Relaxed structures from a DFT study of the reaction SiH2* → SiH* + H* (decomposition of an adsorbed fragment; the group's H moves to a surface Si atom that is two bonds from its site) bridging the two atoms of one dimer (Si and Si) on otherwise clean Si(001)-2×1, with one Ge atom just under the site

They can include metastable forms and reference structures, such as a clean host or a free molecule. Learned potentials proposed many of the starting structures, and made any amorphous part.

A slab (GeH34Si112), relaxed in r2SCAN+rVV10 with the first 64 atoms held:
147
Lattice="15.3748 0 0 0 15.3748 0 0 0 25" pbc="T T F"
H 1.922 0.789 6
H 5.766 0.789 6
H 9.609 0.789 6
H 13.453 0.789 6
H 1.922 3.055 6
H 5.766 3.055 6
H 9.609 3.055 6
H 13.453 3.055 6
H 1.922 4.633 6
H 5.766 4.633 6
H 9.609 4.633 6
H 13.453 4.633 6
H 1.922 6.899 6
H 5.766 6.899 6
H 9.609 6.899 6
H 13.453 6.899 6
H 1.922 8.476 6
H 5.766 8.476 6
H 9.609 8.476 6
H 13.453 8.476 6
H 1.922 10.742 6
H 5.766 10.742 6
H 9.609 10.742 6
H 13.453 10.742 6
H 1.922 12.32 6
H 5.766 12.32 6
H 9.609 12.32 6
H 13.453 12.32 6
H 1.922 14.586 6
H 5.766 14.586 6
H 9.609 14.586 6
H 13.453 14.586 6
Si 1.922 1.922 6.968
Si 5.766 1.922 6.968
Si 9.609 1.922 6.968
Si 13.453 1.922 6.968
Si 1.922 5.766 6.968
Si 5.766 5.766 6.968
Si 9.609 5.766 6.968
Si 13.453 5.766 6.968
Si 1.922 9.609 6.968
Si 5.766 9.609 6.968
Si 9.609 9.609 6.968
Si 13.453 9.609 6.968
Si 1.922 13.453 6.968
Si 5.766 13.453 6.968
Si 9.609 13.453 6.968
Si 13.453 13.453 6.968
Si 0 1.922 8.327
Si 3.844 1.922 8.327
Si 7.687 1.922 8.327
Si 11.531 1.922 8.327
Si 0 5.766 8.327
Si 3.844 5.766 8.327
Si 7.687 5.766 8.327
Si 11.531 5.766 8.327
Si 0 9.609 8.327
Si 3.844 9.609 8.327
Si 7.687 9.609 8.327
Si 11.531 9.609 8.327
Si 0 13.453 8.327
Si 3.844 13.453 8.327
Si 7.687 13.453 8.327
Si 11.531 13.453 8.327
Si 3.869 0 9.688
Si 7.635 -0.001 9.689
Si 11.553 -0.001 9.684
Si 15.322 0.003 9.674
Si 3.899 3.84 9.675
Si 7.674 3.845 9.688
Si 11.59 3.846 9.686
Si 15.351 3.843 9.686
Si 3.857 7.687 9.68
Si 7.644 7.689 9.696
Si 11.544 7.69 9.693
Si 15.31 7.685 9.678
Si 3.9 11.533 9.675
Si 7.661 11.532 9.677
Si 11.581 11.528 9.685
Si 15.357 11.532 9.681
Si 1.897 0.002 10.939
Si 1.948 3.843 10.937
Si 1.888 7.686 10.937
Si 1.949 11.533 10.938
Si 9.618 11.518 10.94
Si 9.591 -0.001 10.955
Si 9.639 3.858 10.955
Si 9.59 7.695 10.987
Si 13.44 0.013 11.124
Si 5.784 3.827 11.124
Si 13.476 3.85 11.147
Si 5.737 7.679 11.128
Si 13.43 7.677 11.138
Si 5.782 11.538 11.126
Si 13.479 11.531 11.13
Si 5.747 15.373 11.148
Si 1.927 1.923 12.265
Si 9.622 1.925 12.279
Si 1.909 5.765 12.264
Si 9.655 5.773 12.304
Si 1.919 9.609 12.261
Si 9.623 9.634 12.312
Si 9.6 13.431 12.263
Si 1.93 13.454 12.264
Si 13.458 1.922 12.548
Si 5.711 5.746 12.512
Si 5.733 9.609 12.514
Si 13.469 9.608 12.529
Si 13.487 13.467 12.514
Si 5.772 1.922 12.557
Si 13.436 5.764 12.566
Si 5.77 13.448 12.553
Si 11.463 13.424 13.741
Si 0.111 1.817 13.799
Si 7.805 1.805 13.81
Si 3.74 2.03 13.803
Si 11.442 2.047 13.821
Si 3.717 5.649 13.799
Si 11.421 5.708 13.848
Ge 7.737 5.769 13.817
Si 0.098 5.873 13.799
Si 0.108 9.499 13.797
Si 7.736 9.568 13.777
Si 11.461 9.602 13.786
Si 3.729 9.715 13.795
Si 3.743 13.346 13.802
Si 7.805 13.516 13.802
Si 0.117 13.565 13.798
Si 2.859 -0.001 14.537
Si 10.527 0.033 14.532
Si 0.99 3.847 14.536
Si 2.848 7.685 14.531
Si 0.993 11.53 14.53
Si 8.744 3.785 14.59
Si 8.487 11.51 14.78
Si 8.35 7.722 15.023
Si 10.907 7.69 15.011
Si 10.855 11.524 14.985
Si 8.311 15.351 15.239
Si 0.635 0.003 15.256
Si 3.212 3.84 15.266
Si 10.963 3.856 15.291
Si 0.627 7.686 15.257
Si 3.215 11.53 15.255
H 11.325 11.589 16.395
Si 9.64 7.983 16.949
H 9.635 6.509 17.314

A slab (GeH34Si112), relaxed in r2SCAN+rVV10 with the first 64 atoms held:
147
Lattice="15.3748 0 0 0 15.3748 0 0 0 25" pbc="T T F"
H 1.922 0.789 6
H 5.766 0.789 6
H 9.609 0.789 6
H 13.453 0.789 6
H 1.922 3.055 6
H 5.766 3.055 6
H 9.609 3.055 6
H 13.453 3.055 6
H 1.922 4.633 6
H 5.766 4.633 6
H 9.609 4.633 6
H 13.453 4.633 6
H 1.922 6.899 6
H 5.766 6.899 6
H 9.609 6.899 6
H 13.453 6.899 6
H 1.922 8.476 6
H 5.766 8.476 6
H 9.609 8.476 6
H 13.453 8.476 6
H 1.922 10.742 6
H 5.766 10.742 6
H 9.609 10.742 6
H 13.453 10.742 6
H 1.922 12.32 6
H 5.766 12.32 6
H 9.609 12.32 6
H 13.453 12.32 6
H 1.922 14.586 6
H 5.766 14.586 6
H 9.609 14.586 6
H 13.453 14.586 6
Si 1.922 1.922 6.968
Si 5.766 1.922 6.968
Si 9.609 1.922 6.968
Si 13.453 1.922 6.968
Si 1.922 5.766 6.968
Si 5.766 5.766 6.968
Si 9.609 5.766 6.968
Si 13.453 5.766 6.968
Si 1.922 9.609 6.968
Si 5.766 9.609 6.968
Si 9.609 9.609 6.968
Si 13.453 9.609 6.968
Si 1.922 13.453 6.968
Si 5.766 13.453 6.968
Si 9.609 13.453 6.968
Si 13.453 13.453 6.968
Si 0 1.922 8.327
Si 3.844 1.922 8.327
Si 7.687 1.922 8.327
Si 11.531 1.922 8.327
Si 0 5.766 8.327
Si 3.844 5.766 8.327
Si 7.687 5.766 8.327
Si 11.531 5.766 8.327
Si 0 9.609 8.327
Si 3.844 9.609 8.327
Si 7.687 9.609 8.327
Si 11.531 9.609 8.327
Si 0 13.453 8.327
Si 3.844 13.453 8.327
Si 7.687 13.453 8.327
Si 11.531 13.453 8.327
Si 3.868 0 9.687
Si 7.634 -0.001 9.689
Si 11.549 0.001 9.684
Si 15.319 0.002 9.676
Si 3.899 3.839 9.674
Si 7.676 3.845 9.69
Si 11.586 3.846 9.69
Si 15.354 3.842 9.684
Si 3.861 7.688 9.682
Si 7.643 7.688 9.693
Si 11.55 7.686 9.686
Si 15.313 7.686 9.678
Si 3.902 11.533 9.678
Si 7.661 11.532 9.68
Si 11.58 11.529 9.685
Si 15.355 11.532 9.683
Si 1.895 0.001 10.938
Si 1.949 3.842 10.937
Si 1.891 7.688 10.937
Si 1.949 11.532 10.939
Si 9.619 11.526 10.943
Si 9.636 3.859 10.97
Si 9.597 7.694 10.969
Si 9.59 15.37 10.956
Si 13.434 0.007 11.127
Si 5.783 3.827 11.123
Si 13.479 3.842 11.141
Si 5.741 7.691 11.132
Si 13.431 7.68 11.135
Si 5.783 11.539 11.134
Si 13.475 11.532 11.133
Si 5.745 15.371 11.148
Si 1.926 1.921 12.266
Si 9.615 1.922 12.281
Si 1.911 5.765 12.26
Si 9.651 5.787 12.307
Si 1.919 9.61 12.265
Si 9.612 9.619 12.283
Si 9.581 13.438 12.27
Si 1.924 13.454 12.265
Si 13.457 1.918 12.548
Si 5.706 5.749 12.504
Si 5.751 9.614 12.534
Si 13.461 9.608 12.531
Si 13.469 13.463 12.526
Si 5.769 1.922 12.556
Si 13.452 5.758 12.55
Si 5.772 13.451 12.559
Si 0.11 1.812 13.8
Si 7.797 1.801 13.816
Si 3.738 2.029 13.805
Si 11.438 2.033 13.816
Si 3.716 5.652 13.797
Si 11.443 5.692 13.827
Ge 7.725 5.777 13.814
Si 0.103 5.87 13.796
Si 0.103 9.498 13.797
Si 7.78 9.631 13.768
Si 11.435 9.628 13.77
Si 3.733 9.721 13.8
Si 3.739 13.344 13.801
Si 11.436 13.419 13.754
Si 7.803 13.512 13.809
Si 0.109 13.564 13.798
Si 10.5 0.029 14.536
Si 0.991 3.842 14.532
Si 2.849 7.689 14.529
Si 0.984 11.529 14.53
Si 2.856 15.373 14.538
Si 8.736 3.784 14.578
Si 8.409 11.551 14.94
Si 8.375 7.737 14.994
Si 10.911 7.683 14.954
Si 10.796 11.529 15.007
Si 8.289 15.351 15.246
Si 0.631 0 15.262
Si 3.213 3.841 15.265
Si 10.955 3.851 15.262
Si 0.626 7.684 15.255
Si 3.206 11.532 15.26
H 11.345 11.556 16.392
Si 9.665 7.73 16.92
H 9.642 6.223 17.091
